Relaxed structures from a DFT study of Hf on C's site at the coherent twin boundary on (111) in C (Fd-3m)

They can include metastable forms and reference structures, such as a clean host or a free molecule. Learned potentials proposed many of the starting structures, and made any amorphous part.

A guest at one site (C431Hf), relaxed in r2SCAN:
432
Lattice="7.5515 -4.3599 0 0 8.7197 0 0 0 37.0507" pbc="T T T"
C 6.292 -2.179 1.483
C 0.001 0.001 1.48
C 2.517 0 1.485
C 5.032 0.001 1.48
C 7.55 0.001 1.483
C 1.258 2.18 1.485
C 3.775 2.18 1.486
C 6.294 2.181 1.483
C 2.517 4.358 1.48
C 5.035 4.36 1.483
C 1.258 6.538 1.483
C 3.775 6.538 1.483
C 5.034 -2.907 1.997
C 1.258 -0.727 1.996
C 3.775 -0.727 1.996
C 6.288 -0.724 1.992
C 0 1.453 1.996
C 2.517 1.453 2.001
C 5.034 1.453 1.996
C 1.258 3.633 1.996
C 3.776 3.633 1.996
C 6.298 3.636 1.992
C 0 5.813 1.997
C 2.517 5.807 1.992
C 5.034 -2.907 3.538
C 7.548 -2.904 3.534
C 3.775 -0.73 3.534
C 6.284 -0.722 3.526
C 2.517 1.453 3.544
C 5.037 1.456 3.534
C 1.255 3.634 3.534
C 3.779 3.634 3.534
C 6.301 3.638 3.526
C 0 5.813 3.538
C 2.517 5.803 3.526
C 1.259 7.989 3.534
C 6.295 -3.631 4.049
C 5.031 -1.453 4.049
C 7.534 -1.443 4.031
C 6.29 0.729 4.049
C 5.051 2.916 4.031
C 1.257 5.083 4.049
C 3.777 5.083 4.049
C 2.517 7.247 4.031
C 0.003 7.267 4.049
C 1.256 0.725 4.053
C 3.778 0.725 4.053
C 2.517 2.909 4.053
C 6.293 -3.628 5.594
C 5.029 -1.456 5.594
C 7.524 -1.438 5.551
C 1.25 0.722 5.595
C 3.784 0.722 5.595
C 6.292 0.732 5.594
C 2.517 2.916 5.595
C 5.061 2.922 5.551
C 1.254 5.083 5.594
C 3.78 5.083 5.594
C 2.517 7.235 5.551
C 0.005 7.264 5.594
C 6.28 -2.175 6.106
C 2.517 -0.057 6.072
C 5.036 -0.001 6.114
C 7.54 0.009 6.106
C 1.209 2.208 6.072
C 3.825 2.208 6.072
C 6.306 2.185 6.106
C 2.517 4.362 6.114
C 5.045 4.369 6.106
C 7.55 4.359 6.114
C 1.256 6.526 6.106
C 3.778 6.526 6.106
C 2.517 -0.318 7.54
C 0.983 2.339 7.54
C 4.051 2.339 7.54
C 6.245 -2.173 7.668
C -0.001 0 7.661
C 5.034 0 7.661
C 7.521 0.037 7.668
C 6.34 2.187 7.668
C 2.517 4.36 7.661
C 5.064 4.397 7.668
C 1.241 6.495 7.668
C 3.793 6.495 7.668
C 5.034 -2.907 8.186
C 7.489 -2.881 8.172
C 3.784 -0.793 8.172
C 6.279 -0.719 8.189
C 5.096 1.479 8.172
C 6.306 3.641 8.189
C 1.205 3.674 8.172
C 3.829 3.674 8.172
C 0 5.813 8.186
C 2.517 5.797 8.189
C 1.25 7.926 8.172
Hf 2.517 1.453 8.286
C 5.034 -2.907 9.77
C 7.546 -2.9 9.777
C 3.772 -0.734 9.777
C 6.289 -0.724 9.767
C 5.039 1.46 9.777
C 1.25 3.634 9.777
C 3.784 3.634 9.777
C 6.297 3.635 9.767
C 0 5.813 9.77
C 2.517 5.809 9.767
C 1.261 7.985 9.777
C 2.517 1.453 10.178
C 6.289 -2.176 10.293
C 0 0 10.284
C 5.034 0 10.284
C 7.547 0.001 10.293
C 6.296 2.183 10.293
C 2.517 4.36 10.284
C 5.039 4.361 10.293
C 1.26 6.535 10.293
C 3.774 6.535 10.293
C 2.517 -0.028 10.378
C 1.234 2.194 10.378
C 3.799 2.194 10.378
C 6.289 -2.177 11.844
C 0 0 11.84
C 5.034 0 11.84
C 7.546 0.002 11.844
C 6.297 2.183 11.844
C 2.517 4.36 11.84
C 5.039 4.362 11.844
C 1.259 6.535 11.844
C 3.775 6.535 11.844
C 2.517 -0.04 11.895
C 1.224 2.2 11.895
C 3.81 2.2 11.895
C 6.293 -3.631 12.355
C 5.032 -1.454 12.355
C 7.534 -1.443 12.386
C 1.25 0.722 12.377
C 3.784 0.722 12.377
C 6.292 0.729 12.355
C 2.517 2.916 12.377
C 5.051 2.916 12.386
C 1.257 5.085 12.355
C 3.777 5.085 12.355
C 2.517 7.247 12.386
C 0.002 7.266 12.355
C 6.293 -3.632 13.9
C 5.033 -1.453 13.9
C 7.54 -1.447 13.915
C 1.254 0.724 13.909
C 3.78 0.724 13.909
C 6.292 0.728 13.9
C 2.517 2.911 13.909
C 5.045 2.913 13.915
C 1.258 5.085 13.9
C 3.776 5.085 13.9
C 0.001 7.267 13.9
C 2.517 7.254 13.915
C 5.034 -2.907 14.412
C 7.548 -2.905 14.42
C 3.776 -0.73 14.42
C 6.288 -0.724 14.421
C 2.517 1.453 14.416
C 5.037 1.455 14.42
C 1.255 3.635 14.42
C 3.778 3.635 14.42
C 6.298 3.636 14.421
C 0 5.813 14.412
C 2.517 5.807 14.421
C 1.258 7.989 14.42
C 5.034 -2.907 15.953
C 7.55 -2.906 15.957
C 3.776 -0.728 15.957
C 6.289 -0.725 15.957
C 2.517 1.453 15.955
C 5.036 1.454 15.957
C 1.257 3.634 15.957
C 3.777 3.634 15.957
C 6.296 3.635 15.957
C 0 5.813 15.953
C 2.517 5.809 15.957
C 1.258 7.992 15.957
C 6.291 -2.179 16.468
C 0 0 16.47
C 2.517 -0.001 16.467
C 5.033 0 16.47
C 7.55 0.001 16.468
C 1.258 2.18 16.467
C 3.776 2.18 16.467
C 6.294 2.181 16.468
C 2.517 4.359 16.47
C 5.035 4.361 16.468
C 1.258 6.538 16.468
C 3.776 6.538 16.468
C 3.776 -2.181 18.006
C 6.292 -2.18 18.006
C 0 0 18.007
C 2.517 0 18.005
C 5.033 0 18.007
C 7.551 0 18.006
C 1.258 2.18 18.005
C 3.776 2.18 18.005
C 6.293 2.18 18.006
C 2.517 4.359 18.007
C 5.035 4.36 18.006
C 1.258 6.539 18.006
C 6.293 -3.633 18.518
C 2.517 -1.454 18.518
C 5.034 -1.453 18.518
C 1.259 0.727 18.518
C 3.775 0.727 18.518
C 6.292 0.727 18.518
C -0.001 2.907 18.518
C 2.517 2.906 18.518
C 5.034 2.907 18.518
C 1.258 5.086 18.518
C 3.776 5.086 18.518
C 0 7.266 18.518
C 6.293 -3.633 20.056
C 2.517 -1.453 20.056
C 5.034 -1.453 20.056
C 1.258 0.727 20.056
C 3.775 0.727 20.056
C 6.293 0.727 20.056
C 0 2.907 20.056
C 2.517 2.906 20.056
C 5.034 2.907 20.056
C 1.258 5.086 20.056
C 3.776 5.086 20.056
C 0 7.266 20.056
C 5.034 -2.907 20.568
C 1.258 -0.727 20.568
C 3.775 -0.727 20.568
C 6.293 -0.727 20.568
C 0 1.453 20.568
C 2.517 1.453 20.568
C 5.034 1.453 20.568
C 1.258 3.633 20.568
C 3.776 3.633 20.568
C 6.293 3.633 20.568
C 0 5.813 20.568
C 2.517 5.813 20.568
C 5.034 -2.907 22.106
C 1.258 -0.727 22.106
C 3.775 -0.727 22.106
C 6.293 -0.727 22.106
C 0 1.453 22.106
C 2.517 1.453 22.106
C 5.034 1.453 22.106
C 1.258 3.633 22.106
C 3.775 3.633 22.106
C 6.293 3.633 22.106
C 0 5.813 22.106
C 2.517 5.813 22.106
C 3.775 -2.18 22.618
C 6.293 -2.18 22.618
C 0 0 22.618
C 2.517 0 22.618
C 5.034 0 22.618
C 1.258 2.18 22.618
C 3.775 2.18 22.618
C 6.293 2.18 22.618
C 0 4.36 22.618
C 2.517 4.36 22.618
C 5.034 4.36 22.618
C 1.258 6.54 22.618
C 3.775 -2.18 24.155
C 6.293 -2.18 24.155
C 0 0 24.155
C 2.517 0 24.156
C 5.034 0 24.155
C 1.258 2.18 24.156
C 3.775 2.18 24.156
C 6.293 2.18 24.155
C 0 4.36 24.155
C 2.517 4.36 24.155
C 5.034 4.36 24.155
C 1.258 6.54 24.155
C 6.293 -3.633 24.668
C 2.517 -1.453 24.668
C 5.034 -1.453 24.668
C 1.258 0.727 24.668
C 3.775 0.727 24.668
C 6.293 0.727 24.668
C 0 2.907 24.668
C 2.517 2.907 24.668
C 5.034 2.907 24.668
C 1.258 5.086 24.668
C 3.775 5.086 24.668
C 0 7.266 24.668
C 6.293 -3.633 26.204
C 2.517 -1.453 26.204
C 5.034 -1.453 26.204
C 1.258 0.727 26.204
C 3.775 0.727 26.204
C 6.293 0.727 26.204
C 0 2.907 26.204
C 2.517 2.907 26.204
C 5.034 2.907 26.204
C 1.258 5.086 26.204
C 3.775 5.086 26.204
C 0 7.266 26.204
C 5.034 -2.907 26.72
C 1.258 -0.727 26.72
C 3.775 -0.727 26.72
C 6.293 -0.727 26.72
C 0 1.453 26.72
C 2.517 1.453 26.72
C 5.034 1.453 26.72
C 1.258 3.633 26.72
C 3.775 3.633 26.72
C 6.293 3.633 26.72
C 0 5.813 26.72
C 2.517 5.813 26.72
C 5.034 -2.907 28.282
C 1.258 -0.727 28.282
C 3.775 -0.727 28.282
C 6.293 -0.727 28.282
C 0 1.453 28.282
C 2.517 1.453 28.282
C 5.034 1.453 28.282
C 1.258 3.633 28.282
C 3.775 3.633 28.282
C 6.293 3.633 28.282
C 0 5.813 28.282
C 2.517 5.813 28.282
C 6.293 -3.633 28.798
C 2.517 -1.453 28.798
C 5.034 -1.453 28.798
C 1.258 0.727 28.798
C 3.775 0.727 28.798
C 6.293 0.727 28.798
C 0 2.907 28.798
C 2.517 2.907 28.798
C 5.034 2.907 28.798
C 1.258 5.086 28.798
C 3.775 5.086 28.798
C 0 7.266 28.798
C 6.293 -3.633 30.334
C 2.517 -1.453 30.334
C 5.034 -1.453 30.334
C 1.258 0.727 30.334
C 3.775 0.727 30.334
C 6.293 0.727 30.334
C 0 2.907 30.334
C 2.517 2.907 30.334
C 5.034 2.907 30.334
C 1.258 5.086 30.334
C 3.775 5.086 30.334
C 0 7.266 30.334
C 3.775 -2.18 30.847
C 6.293 -2.18 30.847
C 0 0 30.847
C 2.517 0 30.847
C 5.034 0 30.847
C 1.258 2.18 30.847
C 3.775 2.18 30.847
C 6.293 2.18 30.847
C 0 4.36 30.847
C 2.517 4.36 30.847
C 5.034 4.36 30.847
C 1.258 6.54 30.847
C 3.775 -2.18 32.384
C 6.293 -2.18 32.384
C 0 0 32.384
C 2.517 0 32.384
C 5.034 0 32.384
C 1.258 2.18 32.384
C 3.775 2.18 32.384
C 6.293 2.18 32.384
C 0 4.36 32.384
C 2.517 4.36 32.384
C 5.034 4.36 32.384
C 1.258 6.54 32.384
C 5.034 -2.907 32.896
C 1.258 -0.727 32.896
C 3.775 -0.727 32.896
C 6.293 -0.727 32.896
C 0 1.453 32.896
C 2.517 1.453 32.896
C 5.034 1.453 32.896
C 1.258 3.633 32.896
C 3.775 3.633 32.896
C 6.293 3.633 32.896
C 0 5.813 32.896
C 2.517 5.813 32.896
C 5.034 -2.907 34.434
C 1.258 -0.727 34.434
C 3.775 -0.727 34.434
C 6.293 -0.727 34.434
C 0 1.453 34.434
C 2.517 1.453 34.433
C 5.034 1.453 34.434
C 1.258 3.633 34.434
C 3.775 3.633 34.434
C 6.293 3.633 34.434
C 0 5.813 34.434
C 2.517 5.813 34.434
C 6.293 -3.633 34.946
C 2.517 -1.453 34.947
C 5.034 -1.453 34.946
C 1.259 0.727 34.946
C 3.775 0.727 34.946
C 6.293 0.727 34.946
C 0 2.906 34.947
C 2.517 2.906 34.946
C 5.034 2.906 34.947
C 1.258 5.086 34.946
C 3.776 5.086 34.946
C 0 7.266 34.946
C 6.293 -3.633 36.484
C 2.517 -1.453 36.485
C 5.034 -1.453 36.484
C 1.259 0.727 36.484
C 3.775 0.727 36.484
C 6.292 0.727 36.484
C 0 2.906 36.485
C 2.517 2.906 36.484
C 5.034 2.906 36.485
C 1.258 5.086 36.484
C 3.776 5.086 36.484
C 0 7.266 36.484
C 3.776 -2.18 36.996
C 6.292 -2.18 36.996
C 0.001 0.001 36.995
C 2.517 0 36.997
C 5.033 0.001 36.995
C 1.259 2.18 36.997
C 3.775 2.18 36.997
C 6.293 2.18 36.996
C -0.001 4.36 36.996
C 2.517 4.358 36.995
C 5.034 4.36 36.996
C 1.258 6.539 36.996

A guest at one site (C431Hf), relaxed in r2SCAN:
432
Lattice="7.5515 -4.3599 0 0 8.7197 0 0 0 37.0507" pbc="T T T"
C 3.772 -2.178 1.483
C 6.291 -2.178 1.485
C 0 0 1.488
C 2.52 0.001 1.485
C 5.034 0 1.489
C 1.261 2.182 1.485
C 3.779 2.182 1.483
C 6.293 2.177 1.485
C 0 4.356 1.483
C 2.517 4.36 1.489
C 5.032 4.361 1.485
C 1.259 6.537 1.485
C 5.026 -2.902 1.991
C 1.262 -0.729 1.997
C 3.776 -0.726 2.002
C 6.293 -0.727 2.002
C 0 1.457 1.997
C 2.526 1.458 1.991
C 5.035 1.453 2.002
C 1.259 3.633 2.002
C 3.776 3.634 2.002
C 6.29 3.631 1.997
C 0 5.803 1.991
C 2.517 5.813 2.002
C 5.022 -2.899 3.522
C 1.266 -0.731 3.532
C 3.777 -0.726 3.546
C 6.292 -0.726 3.546
C 0 1.461 3.532
C 2.53 1.461 3.522
C 5.035 1.452 3.546
C 1.26 3.634 3.546
C 3.775 3.634 3.546
C 6.286 3.629 3.532
C 0 5.798 3.522
C 2.517 5.812 3.546
C 6.264 -3.617 4.02
C 1.288 0.743 4.02
C 0 7.233 4.02
C 2.521 -1.455 4.06
C 5.033 -1.452 4.058
C 3.777 0.727 4.058
C 6.293 0.725 4.058
C 0 2.911 4.06
C 2.519 2.907 4.058
C 5.031 2.905 4.06
C 1.259 5.085 4.058
C 3.774 5.087 4.058
C 6.279 -3.625 5.544
C 1.273 0.735 5.544
C 0 7.25 5.544
C 2.525 -1.457 5.61
C 5.037 -1.453 5.608
C 3.775 0.724 5.608
C 6.292 0.729 5.608
C 0 2.915 5.61
C 2.515 2.907 5.608
C 5.027 2.902 5.61
C 1.26 5.089 5.608
C 3.777 5.084 5.608
C 0 0 5.796
C 3.786 -2.186 6.13
C 6.298 -2.17 6.123
C 2.523 -0.009 6.123
C 5.034 0 6.124
C 1.253 2.19 6.123
C 3.766 2.174 6.13
C 6.282 2.18 6.123
C 0 4.371 6.13
C 2.517 4.36 6.124
C 5.029 4.35 6.123
C 1.27 6.54 6.123
C 3.793 -2.19 7.682
C 6.28 -2.109 7.697
Hf 0 0 7.736
C 2.585 -0.024 7.697
C 5.034 0 7.675
C 6.238 2.133 7.697
C 3.759 2.17 7.682
C 1.272 2.251 7.697
C 4.967 4.336 7.697
C 0 4.379 7.682
C 2.517 4.36 7.675
C 1.314 6.493 7.697
C 5.037 -2.908 8.216
C 3.831 -0.731 8.196
C 6.27 -0.676 8.196
C 5.003 1.408 8.196
C 2.515 1.452 8.216
C 3.721 3.628 8.196
C 1.282 3.684 8.196
C 0 5.816 8.216
C 2.549 5.768 8.196
C 1.579 -0.912 8.345
C 0 1.824 8.345
C 5.972 3.448 8.345
C 5.037 -2.908 9.787
C 1.331 -0.768 9.81
C 3.796 -0.728 9.781
C 6.285 -0.708 9.781
C 5.023 1.437 9.781
C 0 1.537 9.81
C 2.515 1.452 9.787
C 3.756 3.631 9.781
C 6.221 3.591 9.81
C 1.267 3.652 9.781
C 0 5.816 9.787
C 2.529 5.797 9.781
C 3.781 -2.183 10.298
C 6.283 -2.158 10.322
C 0 0 10.273
C 2.541 -0.002 10.322
C 5.034 0 10.306
C 1.269 2.202 10.322
C 3.771 2.177 10.298
C 6.28 2.16 10.322
C 0 4.365 10.298
C 2.517 4.36 10.306
C 5.011 4.358 10.322
C 1.272 6.52 10.322
C 3.776 -2.18 11.844
C 0 0 11.826
C 5.034 0 11.848
C 3.775 2.18 11.844
C 0 4.36 11.844
C 2.517 4.36 11.848
C 6.286 -2.172 11.851
C 2.528 0.002 11.851
C 1.266 2.188 11.851
C 6.29 2.17 11.851
C 5.024 4.362 11.851
C 1.262 6.53 11.851
C 6.291 -3.632 12.351
C 2.52 -1.455 12.36
C 5.031 -1.451 12.363
C 1.261 0.728 12.351
C 3.779 0.728 12.363
C 6.293 0.723 12.363
C 0 2.91 12.36
C 2.52 2.909 12.363
C 5.032 2.905 12.36
C 1.259 5.083 12.363
C 3.772 5.088 12.363
C 0 7.264 12.351
C 6.294 -3.634 13.893
C 2.518 -1.454 13.898
C 5.033 -1.452 13.9
C 1.258 0.726 13.893
C 3.778 0.728 13.9
C 6.293 0.725 13.9
C 0 2.907 13.898
C 2.519 2.907 13.9
C 5.034 2.906 13.898
C 1.259 5.084 13.9
C 3.774 5.088 13.9
C 0 7.267 13.893
C 5.034 -2.906 14.409
C 1.259 -0.726 14.407
C 3.776 -0.726 14.412
C 6.293 -0.727 14.412
C 0 1.453 14.407
C 2.518 1.453 14.409
C 5.035 1.453 14.412
C 1.259 3.633 14.412
C 3.776 3.634 14.412
C 6.293 3.633 14.407
C 0 5.813 14.409
C 2.517 5.813 14.412
C 5.035 -2.907 15.948
C 1.258 -0.726 15.947
C 3.776 -0.726 15.949
C 6.293 -0.727 15.949
C 0 1.453 15.947
C 2.517 1.453 15.948
C 5.035 1.453 15.949
C 1.259 3.633 15.949
C 3.776 3.633 15.949
C 6.293 3.633 15.947
C 0 5.814 15.948
C 2.517 5.813 15.949
C 3.776 -2.18 16.461
C 6.293 -2.18 16.461
C 0 0 16.46
C 2.517 0 16.461
C 5.034 0 16.462
C 1.259 2.18 16.461
C 3.776 2.18 16.461
C 6.293 2.18 16.461
C 0 4.36 16.461
C 2.517 4.36 16.462
C 5.035 4.36 16.461
C 1.258 6.54 16.461
C 3.776 -2.18 17.999
C 6.293 -2.18 17.999
C 0 0 17.999
C 2.517 0 17.999
C 5.034 0 17.999
C 1.259 2.18 17.999
C 3.776 2.18 17.999
C 6.293 2.18 17.999
C 0 4.36 17.999
C 2.517 4.36 17.999
C 5.035 4.36 17.999
C 1.259 6.54 17.999
C 6.293 -3.633 18.512
C 2.517 -1.453 18.512
C 5.035 -1.453 18.512
C 1.259 0.727 18.512
C 3.776 0.727 18.512
C 6.293 0.727 18.512
C 0 2.907 18.512
C 2.517 2.907 18.512
C 5.035 2.907 18.512
C 1.259 5.087 18.512
C 3.776 5.086 18.512
C 0 7.267 18.512
C 6.293 -3.633 20.05
C 2.517 -1.453 20.05
C 5.035 -1.453 20.05
C 1.259 0.727 20.05
C 3.776 0.727 20.05
C 6.293 0.727 20.05
C 0 2.907 20.05
C 2.517 2.907 20.05
C 5.034 2.907 20.05
C 1.259 5.087 20.05
C 3.776 5.087 20.05
C 0 7.267 20.05
C 5.035 -2.907 20.562
C 1.259 -0.727 20.562
C 3.776 -0.727 20.562
C 6.293 -0.727 20.562
C 0 1.453 20.562
C 2.517 1.453 20.562
C 5.034 1.453 20.562
C 1.259 3.633 20.562
C 3.776 3.633 20.562
C 6.293 3.633 20.562
C 0 5.813 20.562
C 2.517 5.813 20.562
C 5.035 -2.907 22.101
C 1.259 -0.727 22.101
C 3.776 -0.727 22.101
C 6.293 -0.727 22.101
C 0 1.453 22.101
C 2.517 1.453 22.101
C 5.034 1.453 22.101
C 1.259 3.633 22.101
C 3.776 3.633 22.101
C 6.293 3.633 22.101
C 0 5.813 22.101
C 2.517 5.813 22.101
C 3.776 -2.18 22.613
C 6.293 -2.18 22.613
C 0 0 22.613
C 2.517 0 22.613
C 5.034 0 22.613
C 1.259 2.18 22.613
C 3.776 2.18 22.613
C 6.293 2.18 22.613
C 0 4.36 22.613
C 2.517 4.36 22.613
C 5.034 4.36 22.613
C 1.259 6.54 22.613
C 3.776 -2.18 24.151
C 6.293 -2.18 24.151
C 0 0 24.151
C 2.517 0 24.151
C 5.034 0 24.151
C 1.259 2.18 24.151
C 3.776 2.18 24.151
C 6.293 2.18 24.151
C 0 4.36 24.151
C 2.517 4.36 24.151
C 5.034 4.36 24.151
C 1.259 6.54 24.151
C 6.293 -3.633 24.664
C 2.517 -1.453 24.664
C 5.034 -1.453 24.664
C 1.259 0.727 24.664
C 3.776 0.727 24.664
C 6.293 0.727 24.664
C 0 2.907 24.664
C 2.517 2.907 24.664
C 5.034 2.907 24.664
C 1.259 5.087 24.664
C 3.776 5.087 24.664
C 0 7.266 24.664
C 6.293 -3.633 26.201
C 2.517 -1.453 26.201
C 5.034 -1.453 26.201
C 1.259 0.727 26.201
C 3.776 0.727 26.201
C 6.293 0.727 26.201
C 0 2.907 26.201
C 2.517 2.907 26.201
C 5.034 2.907 26.201
C 1.259 5.087 26.201
C 3.776 5.087 26.201
C 0 7.266 26.201
C 5.034 -2.907 26.717
C 1.259 -0.727 26.717
C 3.776 -0.727 26.717
C 6.293 -0.727 26.717
C 0 1.453 26.717
C 2.517 1.453 26.717
C 5.034 1.453 26.717
C 1.259 3.633 26.717
C 3.776 3.633 26.717
C 6.293 3.633 26.717
C 0 5.813 26.717
C 2.517 5.813 26.717
C 5.034 -2.907 28.28
C 1.259 -0.727 28.28
C 3.776 -0.727 28.28
C 6.293 -0.727 28.28
C 0 1.453 28.28
C 2.517 1.453 28.28
C 5.034 1.453 28.28
C 1.259 3.633 28.28
C 3.776 3.633 28.28
C 6.293 3.633 28.28
C 0 5.813 28.28
C 2.517 5.813 28.28
C 6.293 -3.633 28.796
C 2.517 -1.453 28.796
C 5.034 -1.453 28.796
C 1.259 0.727 28.796
C 3.776 0.727 28.796
C 6.293 0.727 28.796
C 0 2.907 28.796
C 2.517 2.907 28.796
C 5.034 2.907 28.796
C 1.259 5.087 28.796
C 3.776 5.087 28.796
C 0 7.266 28.796
C 6.293 -3.633 30.333
C 2.517 -1.453 30.333
C 5.034 -1.453 30.333
C 1.259 0.727 30.333
C 3.776 0.727 30.333
C 6.293 0.727 30.333
C 0 2.907 30.333
C 2.517 2.907 30.333
C 5.034 2.907 30.333
C 1.259 5.087 30.333
C 3.776 5.087 30.333
C 0 7.266 30.333
C 3.776 -2.18 30.845
C 6.293 -2.18 30.845
C 0 0 30.845
C 2.517 0 30.845
C 5.034 0 30.845
C 1.259 2.18 30.845
C 3.776 2.18 30.845
C 6.293 2.18 30.845
C 0 4.36 30.845
C 2.517 4.36 30.845
C 5.034 4.36 30.845
C 1.259 6.54 30.845
C 3.776 -2.18 32.384
C 6.293 -2.18 32.384
C 0 0 32.383
C 2.517 0 32.384
C 5.034 0 32.383
C 1.259 2.18 32.384
C 3.776 2.18 32.384
C 6.293 2.18 32.384
C 0 4.36 32.384
C 2.517 4.36 32.383
C 5.035 4.36 32.384
C 1.259 6.54 32.384
C 5.034 -2.907 32.896
C 1.259 -0.727 32.896
C 3.776 -0.727 32.896
C 6.293 -0.727 32.896
C 0 1.453 32.896
C 2.517 1.453 32.896
C 5.035 1.453 32.896
C 1.259 3.633 32.896
C 3.776 3.633 32.896
C 6.293 3.633 32.896
C 0 5.813 32.896
C 2.517 5.813 32.896
C 5.034 -2.906 34.435
C 1.259 -0.727 34.434
C 3.776 -0.726 34.434
C 6.293 -0.727 34.434
C 0 1.453 34.434
C 2.517 1.453 34.435
C 5.035 1.453 34.434
C 1.259 3.633 34.434
C 3.776 3.633 34.434
C 6.293 3.633 34.434
C 0 5.813 34.435
C 2.517 5.813 34.434
C 6.293 -3.633 34.947
C 2.517 -1.453 34.946
C 5.034 -1.453 34.947
C 1.259 0.727 34.947
C 3.776 0.727 34.947
C 6.293 0.726 34.947
C 0 2.906 34.946
C 2.518 2.907 34.947
C 5.035 2.907 34.946
C 1.259 5.086 34.947
C 3.775 5.087 34.947
C 0 7.266 34.947
C 6.293 -3.633 36.486
C 2.517 -1.453 36.484
C 5.034 -1.453 36.485
C 1.259 0.727 36.486
C 3.777 0.727 36.485
C 6.293 0.726 36.485
C 0 2.906 36.484
C 2.518 2.907 36.485
C 5.035 2.907 36.484
C 1.259 5.086 36.485
C 3.775 5.087 36.485
C 0 7.266 36.486
C 3.773 -2.178 36.996
C 6.292 -2.179 36.997
C 0 0 36.999
C 2.518 0 36.997
C 5.034 0 36.999
C 1.259 2.181 36.997
C 3.778 2.181 36.996
C 6.293 2.179 36.997
C 0 4.357 36.996
C 2.517 4.36 36.999
C 5.033 4.36 36.997
C 1.259 6.539 36.997
